Relaxed surfaces of RbBa11Th4Zn8Au24 (P6/mmm)

Miller indices refer to the conventional cell with roughly a = 9.4 Å, c = 16.8 Å. A slab's termination, or an adsorbate's site, needn't be the most stable one. Unless it was free, the lattice is the bulk crystal's, which may come from another functional.

A (0001) slab with Rb8 beyond the crystal's formula (Au48Ba22Rb10Th8Zn16), relaxed in r2SCAN:
104
Lattice="9.4244 0 0 0 16.3235 0 0 0 32.7316" pbc="T T F"
Rb 4.712 0.033 7.809
Rb 2.358 4.052 7.828
Rb 7.066 4.052 7.828
Rb 0 0.051 8.001
Rb 4.712 8.116 7.958
Ba 0 8.142 8.193
Ba 2.348 12.259 8.179
Ba 7.076 12.259 8.179
Zn 4.712 2.728 10.123
Zn 0 5.389 10.099
Au 2.232 6.722 10.14
Au 7.193 6.722 10.14
Au 2.255 9.589 10.128
Au 7.17 9.589 10.128
Zn 0 10.871 10.103
Au 4.712 11.033 10.113
Au 0 13.469 10.123
Zn 4.712 13.657 10.085
Au 2.477 1.419 10.198
Au 6.947 1.419 10.198
Au 0 2.824 10.213
Au 4.712 5.324 10.2
Au 2.456 14.908 10.171
Au 6.968 14.908 10.171
Ba 4.712 0.011 12.334
Ba 2.356 4.076 12.33
Ba 7.068 4.076 12.33
Ba 4.712 8.159 12.348
Ba 0 0.007 12.37
Ba 0 8.147 12.383
Ba 2.358 12.249 12.391
Ba 7.066 12.249 12.391
Au 2.446 1.412 14.709
Au 6.979 1.412 14.709
Zn 4.712 2.717 14.688
Au 0 2.824 14.724
Au 4.712 5.336 14.704
Zn 0 5.435 14.735
Au 2.268 6.747 14.715
Au 7.156 6.747 14.715
Au 2.268 9.574 14.72
Au 7.157 9.574 14.72
Zn 0 10.885 14.748
Au 4.712 10.987 14.711
Au 0 13.499 14.726
Zn 4.712 13.611 14.711
Au 2.445 14.916 14.717
Au 6.979 14.916 14.717
Th 0 0 16.366
Th 4.712 0 16.366
Th 2.369 4.075 16.358
Th 7.055 4.075 16.358
Th 0 8.162 16.366
Th 4.712 8.162 16.366
Th 2.369 12.249 16.373
Th 7.055 12.249 16.373
Au 2.445 1.408 18.015
Au 6.979 1.408 18.015
Zn 4.712 2.713 18.021
Au 0 2.824 18.005
Au 4.712 5.336 18.021
Zn 0 5.439 17.984
Au 2.268 6.75 18.012
Au 7.157 6.75 18.012
Au 2.268 9.577 18.016
Au 7.156 9.577 18.016
Zn 0 10.889 17.997
Au 4.712 10.987 18.027
Au 0 13.5 18.008
Zn 4.712 13.606 18.044
Au 2.446 14.911 18.022
Au 6.979 14.911 18.022
Ba 2.358 4.075 20.34
Ba 7.066 4.075 20.34
Ba 0 8.177 20.348
Ba 4.712 8.164 20.384
Ba 2.356 12.247 20.401
Ba 7.068 12.247 20.401
Ba 0 16.317 20.361
Ba 4.712 16.313 20.398
Au 4.712 11 22.532
Au 0 13.5 22.519
Au 2.477 14.904 22.534
Au 6.947 14.904 22.534
Au 2.456 1.416 22.56
Au 6.968 1.416 22.56
Zn 4.712 2.666 22.647
Au 0 2.854 22.609
Au 4.712 5.291 22.618
Zn 0 5.453 22.629
Au 2.255 6.735 22.604
Au 7.17 6.735 22.604
Au 2.232 9.601 22.592
Au 7.193 9.601 22.592
Zn 0 10.935 22.632
Zn 4.712 13.596 22.609
Ba 0 8.181 24.539
Ba 2.348 4.064 24.552
Ba 7.076 4.064 24.552
Rb 0 16.272 24.731
Rb 4.712 8.207 24.774
Rb 2.358 12.271 24.904
Rb 7.066 12.271 24.904
Rb 4.712 16.29 24.923

A (0001) slab with Ba8 beyond the crystal's formula (Au48Ba30Rb2Th8Zn16), relaxed in r2SCAN:
104
Lattice="9.4244 0 0 0 16.3235 0 0 0 32.7316" pbc="T T F"
Rb 4.712 8.162 7.906
Ba 4.712 0 8.129
Ba 2.348 4.092 8.144
Ba 7.076 4.092 8.144
Ba 2.348 12.231 8.144
Ba 7.076 12.231 8.144
Ba 0 8.162 8.157
Ba 0 0 8.292
Au 2.469 1.426 10.088
Au 6.956 1.426 10.088
Zn 4.712 2.734 10.108
Au 0 2.858 10.09
Au 4.712 5.328 10.115
Zn 0 5.452 10.11
Au 2.248 6.741 10.115
Au 7.176 6.741 10.115
Au 2.248 9.583 10.115
Au 7.176 9.583 10.115
Zn 0 10.872 10.11
Au 4.712 10.996 10.115
Au 0 13.466 10.09
Zn 4.712 13.59 10.108
Au 2.469 14.897 10.088
Au 6.956 14.897 10.088
Ba 4.712 8.162 12.332
Ba 0 0 12.404
Ba 4.712 0 12.365
Ba 2.357 4.081 12.372
Ba 7.067 4.081 12.372
Ba 0 8.162 12.377
Ba 2.357 12.243 12.372
Ba 7.067 12.243 12.372
Au 2.446 1.413 14.717
Au 6.978 1.413 14.717
Zn 4.712 2.721 14.712
Au 0 2.827 14.721
Au 4.712 5.34 14.71
Zn 0 5.442 14.723
Au 2.268 6.751 14.715
Au 7.156 6.751 14.715
Au 2.268 9.573 14.715
Au 7.156 9.573 14.715
Zn 0 10.882 14.723
Au 4.712 10.984 14.71
Au 0 13.497 14.721
Zn 4.712 13.603 14.712
Au 2.446 14.911 14.717
Au 6.978 14.911 14.717
Th 0 0 16.366
Th 4.712 0 16.366
Th 2.361 4.082 16.366
Th 7.064 4.082 16.366
Th 0 8.162 16.366
Th 4.712 8.162 16.366
Th 2.361 12.241 16.366
Th 7.064 12.241 16.366
Au 2.446 1.413 18.014
Au 6.978 1.413 18.014
Zn 4.712 2.721 18.02
Au 0 2.827 18.011
Au 4.712 5.34 18.021
Zn 0 5.442 18.009
Au 2.268 6.751 18.016
Au 7.156 6.751 18.016
Au 2.268 9.573 18.016
Au 7.156 9.573 18.016
Zn 0 10.882 18.009
Au 4.712 10.984 18.021
Au 0 13.497 18.011
Zn 4.712 13.603 18.02
Au 2.446 14.911 18.014
Au 6.978 14.911 18.014
Ba 0 0 20.327
Ba 4.712 0 20.367
Ba 2.357 4.081 20.359
Ba 7.067 4.081 20.359
Ba 0 8.162 20.355
Ba 4.712 8.162 20.4
Ba 2.357 12.243 20.359
Ba 7.067 12.243 20.359
Au 2.469 1.426 22.644
Au 6.956 1.426 22.644
Zn 4.712 2.734 22.624
Au 0 2.858 22.641
Au 4.712 5.328 22.616
Zn 0 5.452 22.621
Au 2.248 6.741 22.617
Au 7.176 6.741 22.617
Au 2.248 9.583 22.617
Au 7.176 9.583 22.617
Zn 0 10.872 22.621
Au 4.712 10.996 22.616
Au 0 13.466 22.641
Zn 4.712 13.59 22.624
Au 2.469 14.897 22.644
Au 6.956 14.897 22.644
Ba 0 0 24.439
Ba 4.712 0 24.603
Ba 2.348 4.092 24.587
Ba 7.076 4.092 24.587
Ba 0 8.162 24.574
Ba 2.348 12.231 24.587
Ba 7.076 12.231 24.587
Rb 4.712 8.162 24.825

A (0001) slab with Au24Ba14Rb2Th4Zn6 beyond the crystal's formula (Au48Ba25Rb3Th8Zn14), relaxed in r2SCAN:
98
Lattice="9.4244 0 0 -4.7122 8.1618 0 0 0 49.5632" pbc="T T F"
Rb 0 0 7.919
Ba -2.277 4.126 8.234
Ba 2.277 4.126 8.234
Ba 0 8.071 8.234
Au 2.502 1.444 10.108
Au 6.922 1.444 10.108
Zn 4.712 2.721 10.076
Au 4.712 5.273 10.108
Au 0 2.775 10.168
Au -2.309 6.774 10.168
Au 2.309 6.774 10.168
Ba 0 0 12.364
Ba -2.316 4.104 12.365
Ba 2.316 4.104 12.365
Ba 0 8.115 12.365
Au 2.447 1.413 14.69
Au 6.977 1.413 14.69
Zn 4.712 2.721 14.662
Au 0 2.824 14.708
Au 4.712 5.336 14.69
Au -2.267 6.75 14.708
Au 2.267 6.75 14.708
Zn 0 5.441 14.763
Th 0 0 16.361
Th 4.712 0.019 16.358
Th 2.372 4.071 16.358
Th 7.052 4.071 16.358
Au 2.444 1.411 18.019
Au 6.98 1.411 18.019
Zn 4.712 2.721 18.044
Au 0 2.825 18.005
Au 4.712 5.339 18.019
Zn 0 5.441 17.978
Au -2.266 6.749 18.005
Au 2.266 6.749 18.005
Ba 0 0 20.372
Ba -2.349 4.085 20.366
Ba 2.349 4.085 20.366
Ba 0 8.154 20.366
Au 2.474 1.428 22.533
Au 6.951 1.428 22.533
Au 0 2.856 22.537
Au 4.712 5.305 22.533
Au -2.239 6.734 22.537
Au 2.239 6.734 22.537
Zn 4.712 2.721 22.644
Zn 0 5.441 22.657
Rb 0 0 24.782
Ba 4.712 0 24.782
Ba -2.356 4.081 24.782
Ba 2.356 4.081 24.782
Zn 4.712 2.721 26.906
Zn 0 5.441 26.919
Au 2.473 1.428 27.026
Au 6.951 1.428 27.026
Au 0 2.857 27.03
Au 4.712 5.306 27.026
Au -2.238 6.733 27.03
Au 2.238 6.733 27.03
Ba 0 0 29.191
Ba 4.712 0.008 29.197
Ba 2.363 4.077 29.197
Ba 7.061 4.077 29.197
Au 0 2.822 31.544
Zn 0 5.441 31.519
Au -2.268 6.751 31.544
Au 2.268 6.751 31.544
Au 2.446 1.412 31.558
Au 6.978 1.412 31.558
Zn 4.712 2.721 31.585
Au 4.712 5.337 31.558
Th 0 0 33.202
Th -2.34 4.09 33.205
Th 2.34 4.09 33.205
Th 0 8.143 33.205
Zn 4.712 2.721 34.8
Au 2.445 1.412 34.855
Au 6.979 1.412 34.855
Au 0 2.826 34.873
Au 4.712 5.338 34.855
Zn 0 5.441 34.901
Au -2.265 6.749 34.873
Au 2.265 6.749 34.873
Ba 0 0 37.199
Ba 4.712 0.046 37.198
Ba 2.396 4.058 37.198
Ba 7.028 4.058 37.198
Au 2.403 1.387 39.395
Au 7.021 1.387 39.395
Au 4.712 5.387 39.395
Au 0 2.889 39.456
Zn 0 5.441 39.488
Au -2.21 6.717 39.456
Au 2.21 6.717 39.456
Ba 4.712 0.091 41.329
Ba 2.435 4.035 41.329
Ba 6.989 4.035 41.329
Rb 0 0 41.644

A (0001) slab with Au12Rb8Th4Zn4 beyond the crystal's formula (Au36Ba11Rb9Th8Zn12), relaxed in r2SCAN:
76
Lattice="9.4244 0 0 -4.7122 8.1618 0 0 0 40.7552" pbc="T T F"
Rb 4.712 0 7.855
Rb -2.356 4.081 7.855
Rb 2.356 4.081 7.855
Rb 0 0 8.004
Au 2.452 1.416 10.341
Au 6.972 1.416 10.341
Zn 4.712 2.721 10.262
Au 0 2.831 10.341
Au 4.712 5.33 10.341
Zn 0 5.441 10.262
Au -2.26 6.746 10.341
Au 2.26 6.746 10.341
Th 4.712 0 11.946
Th -2.356 4.081 11.946
Th 2.356 4.081 11.946
Th 0 0 11.963
Au 2.446 1.412 13.616
Au 6.978 1.412 13.616
Zn 4.712 2.721 13.63
Au 0 2.825 13.616
Au 4.712 5.337 13.616
Zn 0 5.441 13.63
Au -2.266 6.749 13.616
Au 2.266 6.749 13.616
Ba 0 0 15.971
Ba 4.712 0 15.954
Ba -2.356 4.081 15.954
Ba 2.356 4.081 15.954
Au 2.474 1.428 18.129
Au 6.951 1.428 18.129
Au 0 2.856 18.129
Au 4.712 5.305 18.129
Au -2.239 6.734 18.129
Au 2.239 6.734 18.129
Zn 4.712 2.721 18.226
Zn 0 5.441 18.226
Rb 0 0 20.378
Ba 4.712 0 20.378
Ba -2.356 4.081 20.378
Ba 2.356 4.081 20.378
Zn 4.712 2.721 22.529
Zn 0 5.441 22.529
Au 2.474 1.428 22.627
Au 6.951 1.428 22.627
Au 0 2.856 22.627
Au 4.712 5.305 22.627
Au -2.239 6.734 22.627
Au 2.239 6.734 22.627
Ba 0 0 24.784
Ba 4.712 0 24.801
Ba -2.356 4.081 24.801
Ba 2.356 4.081 24.801
Au 2.446 1.412 27.14
Au 6.978 1.412 27.14
Zn 4.712 2.721 27.125
Au 0 2.825 27.14
Au 4.712 5.337 27.14
Zn 0 5.441 27.125
Au -2.266 6.749 27.14
Au 2.266 6.749 27.14
Th 0 0 28.792
Th 4.712 0 28.809
Th -2.356 4.081 28.809
Th 2.356 4.081 28.809
Au 2.452 1.416 30.414
Au 6.972 1.416 30.414
Au 0 2.831 30.414
Au 4.712 5.33 30.414
Au -2.26 6.746 30.414
Au 2.26 6.746 30.414
Zn 4.712 2.721 30.493
Zn 0 5.441 30.493
Rb 0 0 32.751
Rb 4.712 0 32.9
Rb -2.356 4.081 32.9
Rb 2.356 4.081 32.9

A (0001) slab with Au12Ba2Rb6Th4Zn4 beyond the crystal's formula (Au36Ba13Rb7Th8Zn12), relaxed in r2SCAN:
76
Lattice="9.4244 0 0 -4.7122 8.1618 0 0 0 40.7552" pbc="T T F"
Rb 4.712 0 7.828
Rb -2.356 4.081 7.828
Rb 2.356 4.081 7.828
Ba 0 0 8.383
Au 2.452 1.416 10.318
Au 6.972 1.416 10.318
Zn 4.712 2.721 10.27
Au 0 2.831 10.318
Au 4.712 5.33 10.318
Zn 0 5.441 10.27
Au -2.26 6.746 10.318
Au 2.26 6.746 10.318
Th 4.712 0 11.921
Th -2.356 4.081 11.921
Th 2.356 4.081 11.921
Th 0 0 12.04
Au 2.452 1.416 13.61
Au 6.972 1.416 13.61
Zn 4.712 2.721 13.613
Au 0 2.831 13.61
Au 4.712 5.33 13.61
Zn 0 5.441 13.613
Au -2.26 6.746 13.61
Au 2.26 6.746 13.61
Ba 4.712 0 15.949
Ba -2.356 4.081 15.949
Ba 2.356 4.081 15.949
Ba 0 0 15.982
Au 2.474 1.429 18.128
Au 6.95 1.429 18.128
Au 0 2.857 18.128
Au 4.712 5.304 18.128
Au -2.238 6.733 18.128
Au 2.238 6.733 18.128
Zn 4.712 2.721 18.226
Zn 0 5.441 18.226
Rb 0 0 20.378
Ba 4.712 0 20.378
Ba -2.356 4.081 20.378
Ba 2.356 4.081 20.378
Zn 4.712 2.721 22.529
Zn 0 5.441 22.529
Au 2.474 1.429 22.627
Au 6.95 1.429 22.627
Au 0 2.857 22.627
Au 4.712 5.304 22.627
Au -2.238 6.733 22.627
Au 2.238 6.733 22.627
Ba 0 0 24.773
Ba 4.712 0 24.806
Ba -2.356 4.081 24.806
Ba 2.356 4.081 24.806
Au 2.452 1.416 27.145
Au 6.972 1.416 27.145
Zn 4.712 2.721 27.142
Au 0 2.831 27.145
Au 4.712 5.33 27.145
Zn 0 5.441 27.142
Au -2.26 6.746 27.145
Au 2.26 6.746 27.145
Th 0 0 28.715
Th 4.712 0 28.834
Th -2.356 4.081 28.834
Th 2.356 4.081 28.834
Au 2.452 1.416 30.437
Au 6.972 1.416 30.437
Au 0 2.831 30.437
Au 4.712 5.33 30.437
Au -2.26 6.746 30.437
Au 2.26 6.746 30.437
Zn 4.712 2.721 30.485
Zn 0 5.441 30.485
Ba 0 0 32.372
Rb 4.712 0 32.927
Rb -2.356 4.081 32.927
Rb 2.356 4.081 32.927

A (0001) slab with Au12Ba4Rb4Th4Zn4 beyond the crystal's formula (Au36Ba15Rb5Th8Zn12), relaxed in r2SCAN:
76
Lattice="9.4244 0 0 -4.7122 8.1618 0 0 0 40.7552" pbc="T T F"
Rb 4.712 0 7.805
Rb 2.356 4.081 7.805
Ba -2.356 4.081 8.224
Ba 0 0 8.361
Au 2.433 1.405 10.342
Au 6.964 1.424 10.288
Zn 4.684 2.704 10.273
Au -0.003 2.843 10.288
Au 4.715 5.319 10.288
Zn 0.029 5.458 10.273
Au -2.252 6.738 10.288
Au 2.279 6.757 10.342
Th 4.712 0 11.923
Th 2.356 4.081 11.923
Th 0 0 12.03
Th -2.356 4.081 11.979
Au 2.445 1.412 13.626
Au 6.971 1.413 13.616
Zn 4.702 2.715 13.621
Au 0.003 2.831 13.616
Au 4.709 5.33 13.616
Zn 0.01 5.447 13.621
Au -2.259 6.749 13.616
Au 2.267 6.75 13.626
Ba 0 0 15.988
Ba 4.712 0 15.956
Ba -2.356 4.081 15.967
Ba 2.356 4.081 15.956
Au 2.474 1.428 18.133
Au 6.95 1.428 18.133
Au 0.001 2.857 18.133
Au 4.711 5.305 18.133
Au -2.238 6.734 18.133
Au 2.238 6.733 18.133
Zn 4.712 2.72 18.23
Zn 0 5.441 18.23
Rb 0 0 20.378
Ba 4.712 0 20.378
Ba -2.356 4.081 20.378
Ba 2.356 4.081 20.378
Zn 4.712 2.72 22.525
Zn 0 5.441 22.525
Au 2.474 1.428 22.622
Au 6.95 1.428 22.622
Au 0.001 2.857 22.622
Au 4.711 5.305 22.622
Au -2.238 6.734 22.622
Au 2.238 6.733 22.622
Ba 0 0 24.767
Ba 4.712 0 24.799
Ba -2.356 4.081 24.788
Ba 2.356 4.081 24.799
Au 2.445 1.412 27.13
Au 6.971 1.413 27.139
Zn 4.702 2.715 27.134
Au 0.003 2.831 27.139
Au 4.709 5.33 27.139
Zn 0.01 5.447 27.134
Au -2.259 6.749 27.139
Au 2.267 6.75 27.13
Th 0 0 28.725
Th 4.712 0 28.833
Th -2.356 4.081 28.776
Th 2.356 4.081 28.833
Au 2.433 1.405 30.413
Au 2.279 6.757 30.413
Au 6.964 1.424 30.467
Zn 4.684 2.704 30.482
Au -0.003 2.843 30.467
Au 4.715 5.319 30.467
Zn 0.029 5.458 30.482
Au -2.252 6.738 30.467
Ba 0 0 32.394
Ba -2.356 4.081 32.531
Rb 4.712 0 32.95
Rb 2.356 4.081 32.95

A (0001) slab with Au12Ba3Rb9Zn4 beyond the crystal's formula (Au36Ba14Rb10Th4Zn12), relaxed in r2SCAN:
76
Lattice="9.4244 0 0 -4.7122 8.1618 0 0 0 41.5566" pbc="T T F"
Rb 4.712 0 7.862
Rb -2.356 4.081 7.862
Rb 2.356 4.081 7.862
Rb 0 0 8.078
Au 2.484 1.434 10.169
Au 6.941 1.434 10.169
Zn 4.712 2.721 10.216
Au 0 2.868 10.169
Au 4.712 5.294 10.169
Zn 0 5.441 10.216
Au -2.228 6.728 10.169
Au 2.228 6.728 10.169
Rb 0 0 12.374
Ba 4.712 0 12.362
Ba -2.356 4.081 12.362
Ba 2.356 4.081 12.362
Zn 4.712 2.721 14.522
Zn 0 5.441 14.522
Au 2.471 1.427 14.611
Au 6.953 1.427 14.611
Au 0 2.854 14.611
Au 4.712 5.308 14.611
Au -2.241 6.735 14.611
Au 2.241 6.735 14.611
Ba 0 0 16.77
Ba 4.712 0 16.773
Ba -2.356 4.081 16.773
Ba 2.356 4.081 16.773
Au 2.445 1.412 19.127
Au 6.979 1.412 19.127
Zn 4.712 2.721 19.113
Au 0 2.824 19.127
Au 4.712 5.338 19.127
Zn 0 5.441 19.113
Au -2.267 6.75 19.127
Au 2.267 6.75 19.127
Th 0 0 20.778
Th 4.712 0 20.778
Th -2.356 4.081 20.778
Th 2.356 4.081 20.778
Au 2.445 1.412 22.43
Au 6.979 1.412 22.43
Zn 4.712 2.721 22.444
Au 0 2.824 22.43
Au 4.712 5.338 22.43
Zn 0 5.441 22.444
Au -2.267 6.75 22.43
Au 2.267 6.75 22.43
Ba 0 0 24.787
Ba 4.712 0 24.784
Ba -2.356 4.081 24.784
Ba 2.356 4.081 24.784
Au 2.471 1.427 26.946
Au 6.953 1.427 26.946
Au 0 2.854 26.946
Au 4.712 5.308 26.946
Au -2.241 6.735 26.946
Au 2.241 6.735 26.946
Zn 4.712 2.721 27.034
Zn 0 5.441 27.034
Rb 0 0 29.183
Ba 4.712 0 29.194
Ba -2.356 4.081 29.194
Ba 2.356 4.081 29.194
Zn 4.712 2.721 31.34
Zn 0 5.441 31.34
Au 2.484 1.434 31.388
Au 6.941 1.434 31.388
Au 0 2.868 31.388
Au 4.712 5.294 31.388
Au -2.228 6.728 31.388
Au 2.228 6.728 31.388
Rb 0 0 33.478
Rb 4.712 0 33.695
Rb -2.356 4.081 33.695
Rb 2.356 4.081 33.695
